Relaxed structures: Fm-3m Na2Te(110) on P42/nmc ZrO2(100)

1 cell of Na2Te(110) on 2 of ZrO2(100), with [1-10] along [001]; the film is strained by +1.8% and −0.4% in the plane and −0.3% along its normal. The learned potential PET-MAD placed the film on the substrate, for up to three pairs of terminations. DFT then relaxed up to 6 Å on each side of the interface, with the rest of the substrate held and the rest of the film rigid, and the same atoms of each slab alone.

The interface (16 Na, 44 O, 8 Te and 22 Zr atoms), relaxed in r2SCAN+rVV10:
90
Lattice="0 5.2012 0 -7.1917 0 0 0 0 51.2" pbc="T T F"
O -5.395 0.977 6.525
O -1.799 0.977 6.525
O -5.395 3.428 6.58
O -1.799 3.428 6.58
Zr -3.596 2.107 6.864
Zr 0 2.107 6.864
Zr -5.393 4.759 8.13
Zr -1.797 4.759 8.13
O -7.19 0.749 8.384
O -3.594 0.749 8.384
O -3.597 3.389 8.417
O -0.001 3.389 8.417
O -5.396 4.185 10.194
O -1.8 4.185 10.194
O -5.393 1.598 10.348
O -1.797 1.598 10.348
Zr -7.189 2.546 10.351
Zr -3.593 2.546 10.351
Zr -5.394 0 12.036
Zr -1.798 0 12.036
O -3.596 1.041 12.036
O 0 1.041 12.036
O -3.596 3.642 12.036
O 0 3.642 12.036
O -5.394 1.559 13.833
O -1.798 1.559 13.833
Zr -3.596 2.601 13.833
Zr 0 2.601 13.833
O -5.394 4.16 13.833
O -1.798 4.16 13.833
Zr -5.394 0 15.631
Zr -1.798 0 15.631
O -3.596 1.041 15.631
O 0 1.041 15.631
O -3.596 3.642 15.631
O 0 3.642 15.631
O -5.394 1.559 17.429
O -1.798 1.559 17.429
Zr -3.596 2.601 17.429
Zr 0 2.601 17.429
O -5.394 4.16 17.429
O -1.798 4.16 17.429
Zr -5.394 0 19.227
Zr -1.798 0 19.227
O -3.596 1.041 19.227
O 0 1.041 19.227
O -3.596 3.642 19.227
O 0 3.642 19.227
Zr -3.596 2.534 20.924
O -5.403 1.586 20.953
O -1.789 1.586 20.953
Zr 0 2.574 20.956
O -5.425 4.18 21.052
O -1.766 4.181 21.052
O -3.595 0.879 22.8
O -3.595 3.51 22.774
O 0 0.853 22.912
O 0.001 3.493 22.886
Zr -5.399 4.894 23.047
Zr -1.793 4.894 23.047
Zr -3.596 2.264 24.345
Zr -0.002 2.238 24.509
O -5.342 1.103 24.696
O -1.85 1.102 24.698
O -5.306 3.625 24.668
O -1.883 3.624 24.667
Na -5.465 4.903 26.685
Na -1.723 4.903 26.685
Te -7.188 2.318 27.402
Te -3.591 4.916 29.392
Na -5.273 2.314 29.636
Na -1.908 2.314 29.639
Te -7.184 2.315 32.071
Na -5.4 4.915 32.073
Na -1.778 4.916 32.071
Na -5.374 2.315 34.617
Na -1.804 2.315 34.619
Te -3.588 4.915 34.617
Te -7.184 2.315 37.163
Na -5.4 4.915 37.164
Na -1.778 4.916 37.162
Na -5.374 2.315 39.708
Na -1.804 2.315 39.71
Te -3.588 4.915 39.709
Na -5.394 4.915 42.237
Na -1.798 4.916 42.24
Te -7.19 2.316 42.301
Na -5.204 2.321 44.66
Na -1.997 2.319 44.66
Te -3.599 4.92 44.732

The strained slab of Fm-3m Na2Te(110) alone (16 Na and 8 Te atoms), relaxed in r2SCAN+rVV10:
24
Lattice="0 5.2012 0 -7.1917 0 0 0 0 30.72" pbc="T T F"
Te -0.002 2.324 6.524
Na -5.598 4.923 6.608
Na -1.607 4.926 6.589
Na -5.374 2.312 9.004
Na -1.796 2.319 9.012
Te -3.585 4.918 8.952
Te -7.17 2.313 11.535
Na -5.386 4.913 11.536
Na -1.764 4.914 11.534
Na -5.36 2.313 14.08
Na -1.79 2.312 14.082
Te -3.575 4.913 14.081
Te -7.17 2.313 16.626
Na -5.386 4.913 16.628
Na -1.764 4.914 16.626
Na -5.36 2.313 19.172
Na -1.79 2.312 19.174
Te -3.575 4.913 19.172
Na -5.38 4.913 21.701
Na -1.784 4.914 21.704
Te -7.176 2.314 21.765
Na -5.191 2.319 24.123
Na -1.983 2.317 24.123
Te -3.585 4.918 24.196
